Relaxed point defects in Mg2Ti3O8 (P63mc)

Each is one defect in a periodic cell, named by the atoms that it adds and removes. Nearby atoms may have rearranged, and its site needn't be the most stable one. Unless it was free, the lattice is the bulk crystal's, which may come from another functional.

One interstitial Ga atom (GaMg12O48Ti18, charge +3), loosely relaxed in r2SCAN:
79
Lattice="-8.8731 -5.1229 0 0 -10.2458 0 -5.9154 0 9.3406" pbc="T T T"
Mg -5.939 -6.795 0.009
O -4.391 -2.802 0.343
O -1.536 -2.814 0.342
O -7.179 -12.853 0.491
O -8.868 -10.037 0.535
O -2.947 -9.991 0.476
O -7.62 -7.725 0.49
O -4.281 -7.749 0.466
O -1.631 -7.746 0.474
O -5.917 -4.913 0.538
O -5.946 -10.217 0.608
O -8.839 -5.096 0.629
O -2.965 -5.102 0.578
Mg -2.96 -1.617 1.071
Ti -7.355 -9.357 1.581
Ti -1.459 -9.352 1.572
Ti -4.474 -9.33 1.583
Ti -2.954 -6.779 1.587
Ti -7.452 -4.204 1.612
Ti -5.98 -11.842 1.667
Ti -8.777 -6.718 1.691
Ti -4.479 -4.313 1.74
Ti -1.463 -4.275 1.761
O -4.368 -11.132 2.428
O -1.539 -0.895 2.432
O -8.875 -13.636 2.542
O -5.914 -8.522 2.529
O -10.412 -11.067 2.57
O -7.321 -11.037 2.596
O -2.966 -8.516 2.647
O -4.386 -5.963 2.581
O -7.445 -5.919 2.612
O -2.959 -3.373 2.551
O -8.888 -8.499 2.697
O -5.892 -3.366 2.68
Mg -8.878 -11.862 3.655
Mg -5.923 -6.832 3.726
Mg -2.927 -1.696 3.82
Mg -3.018 -8.548 4.641
Mg -8.865 -8.57 4.738
Mg -5.855 -3.413 4.696
O -10.227 -12.736 5.047
O -7.529 -12.733 5.051
O -8.879 -10.472 5.197
O -10.492 -7.594 5.209
O -7.242 -7.59 5.183
O -4.629 -7.595 5.155
O -11.806 -5.295 5.203
O -5.935 -5.3 5.18
O -8.879 -5.202 5.226
O -4.24 -2.466 5.18
O -11.816 -10.253 5.322
O -5.915 -10.262 5.32
Ti -8.886 -3.445 5.865
Ti -11.856 -8.601 6.34
Ti -5.902 -8.598 6.306
Ti -10.316 -6.013 6.347
Ti -7.407 -5.999 6.303
Ti -4.383 -5.978 6.291
Ti -4.476 -0.831 6.315
Ti -10.361 -11.082 6.398
Ti -7.385 -11.096 6.407
O -11.835 -11.957 7.223
O -5.915 -1.708 7.232
O -13.345 -14.536 7.26
O -8.872 -12.131 7.277
O -13.292 -9.424 7.251
O -10.381 -9.44 7.275
O -7.374 -9.435 7.252
O -8.861 -6.787 7.272
O -10.215 -4.268 7.306
O -7.53 -4.269 7.295
O -11.815 -6.832 7.38
O -5.924 -6.829 7.356
Mg -11.841 -13.662 8.339
Mg -8.869 -8.545 8.338
Mg -5.912 -3.419 8.339
Ga -8.874 -3.646 8.563
Mg -14.769 -11.916 9.325

One interstitial Ga atom (GaMg12O48Ti18, charge +1), loosely relaxed in r2SCAN:
79
Lattice="-8.8731 -5.1229 0 0 -10.2458 0 -5.9154 0 9.3406" pbc="T T T"
Mg -8.805 -11.938 0.027
Mg -5.962 -6.792 0.045
Mg -2.977 -1.777 0.043
O -2.96 -10.093 0.364
O -4.3 -7.768 0.359
O -1.61 -7.764 0.366
O -8.865 -10.06 0.548
O -1.32 -2.674 0.545
O -7.218 -12.909 0.619
O -7.569 -7.774 0.552
O -5.932 -4.931 0.63
O -4.613 -2.672 0.623
O -5.98 -10.313 0.657
O -8.788 -5.146 0.659
O -2.99 -5.04 0.66
Ti -1.443 -9.45 1.433
Ti -4.502 -9.392 1.442
Ti -2.92 -6.777 1.45
Ti -7.358 -9.392 1.691
Ti -8.899 -6.81 1.694
Ti -1.485 -4.305 1.688
Ti -5.904 -11.879 1.867
Ti -7.465 -4.307 1.88
Ti -4.369 -4.319 1.871
O -2.957 -8.547 2.381
O -10.397 -11.15 2.538
O -5.854 -8.554 2.525
O -10.372 -5.921 2.521
O -8.962 -13.703 2.59
O -4.424 -11.017 2.59
O -4.363 -6.037 2.587
O -7.363 -11.056 2.7
O -7.45 -5.979 2.711
O -2.938 -3.466 2.704
O -8.864 -8.543 2.752
O -5.914 -3.418 2.849
Mg -8.941 -11.976 3.733
Mg -5.857 -6.884 3.729
Mg -2.941 -1.637 3.732
Mg -2.934 -8.544 4.169
Mg -8.878 -8.533 4.734
Mg -5.921 -3.415 4.852
O -10.338 -12.806 5.24
O -7.615 -12.731 5.168
O -8.915 -10.455 5.193
O -4.433 -7.688 5.217
O -7.175 -7.63 5.191
O -10.511 -7.528 5.166
O -5.855 -5.353 5.176
O -11.806 -5.128 5.232
O -4.265 -2.406 5.198
O -11.805 -10.266 5.371
O -5.869 -10.247 5.377
O -8.857 -5.114 5.368
Ti -7.377 -11.085 6.312
Ti -11.837 -8.564 6.317
Ti -7.428 -5.951 6.337
Mg -11.832 -13.657 6.369
Ti -10.362 -11.036 6.397
Ti -5.965 -8.575 6.359
Ti -10.313 -5.992 6.365
Ti -4.43 -5.913 6.357
Ti -8.834 -3.445 6.379
Ti -4.503 -0.885 6.402
O -13.298 -9.386 7.288
O -10.384 -9.388 7.277
O -7.367 -9.416 7.287
O -8.857 -6.802 7.266
O -7.39 -4.281 7.278
O -5.931 -1.705 7.287
O -13.257 -14.486 7.426
O -11.831 -12 7.416
O -8.889 -11.959 7.398
O -11.843 -6.807 7.398
O -5.905 -6.825 7.387
O -10.403 -4.234 7.437
Mg -8.868 -8.535 8.304
Mg -5.911 -3.422 8.441
Ga -11.833 -13.681 8.785

One interstitial Ga atom (GaMg12O48Ti18, charge +2, atomic moments summing to 0.9 μB), loosely relaxed in r2SCAN:
79
Lattice="-8.8731 -5.1229 0 0 -10.2458 0 -5.9154 0 9.3406" pbc="T T T"
Mg -8.803 -11.939 0.037
Mg -5.964 -6.79 0.049
Mg -2.974 -1.778 0.049
O -2.959 -10.092 0.363
O -4.298 -7.767 0.364
O -1.612 -7.765 0.366
O -7.211 -12.91 0.623
O -8.863 -10.057 0.555
O -7.572 -7.775 0.553
O -5.926 -4.93 0.634
O -4.609 -2.677 0.628
O -1.318 -2.679 0.555
O -5.976 -10.312 0.658
O -8.785 -5.15 0.658
O -2.981 -5.043 0.658
Ti -1.443 -9.45 1.431
Ti -4.496 -9.394 1.437
Ti -2.924 -6.777 1.444
Ti -7.356 -9.39 1.691
Ti -8.895 -6.805 1.693
Ti -1.492 -4.307 1.691
Ti -5.905 -11.879 1.872
Ti -7.465 -4.302 1.88
Ti -4.37 -4.322 1.876
O -2.957 -8.543 2.379
O -10.393 -11.152 2.522
O -5.854 -8.554 2.517
O -10.371 -5.921 2.514
O -8.96 -13.702 2.584
O -4.423 -11.014 2.58
O -4.36 -6.038 2.586
O -7.36 -11.053 2.7
O -8.874 -8.545 2.748
O -7.452 -5.979 2.701
O -2.933 -3.471 2.703
O -5.913 -3.42 2.85
Mg -8.94 -11.976 3.731
Mg -5.859 -6.885 3.727
Mg -2.939 -1.636 3.729
Mg -2.938 -8.541 4.169
Mg -8.877 -8.535 4.734
Mg -5.919 -3.414 4.856
O -10.338 -12.801 5.241
O -7.617 -12.729 5.182
O -8.918 -10.46 5.201
O -4.439 -7.687 5.227
O -7.175 -7.627 5.196
O -10.514 -7.529 5.178
O -5.859 -5.356 5.185
O -11.809 -5.13 5.237
O -4.261 -2.402 5.201
O -11.816 -10.271 5.372
O -5.877 -10.244 5.377
O -8.869 -5.111 5.367
Ti -7.374 -11.085 6.317
Ti -11.835 -8.567 6.32
Ti -7.434 -5.949 6.337
Mg -11.833 -13.656 6.369
Ti -10.366 -11.038 6.395
Ti -5.963 -8.572 6.362
Ti -10.312 -5.992 6.364
Ti -4.432 -5.912 6.363
Ti -8.836 -3.448 6.379
Ti -4.501 -0.88 6.401
O -13.301 -9.384 7.275
O -10.384 -9.388 7.27
O -7.371 -9.416 7.271
O -8.855 -6.801 7.262
O -7.39 -4.283 7.273
O -5.93 -1.703 7.28
O -13.261 -14.491 7.421
O -11.828 -11.997 7.415
O -8.886 -11.959 7.395
O -11.844 -6.81 7.395
O -5.901 -6.829 7.386
O -10.399 -4.234 7.43
Mg -8.868 -8.535 8.302
Mg -5.913 -3.422 8.444
Ga -11.825 -13.681 8.791
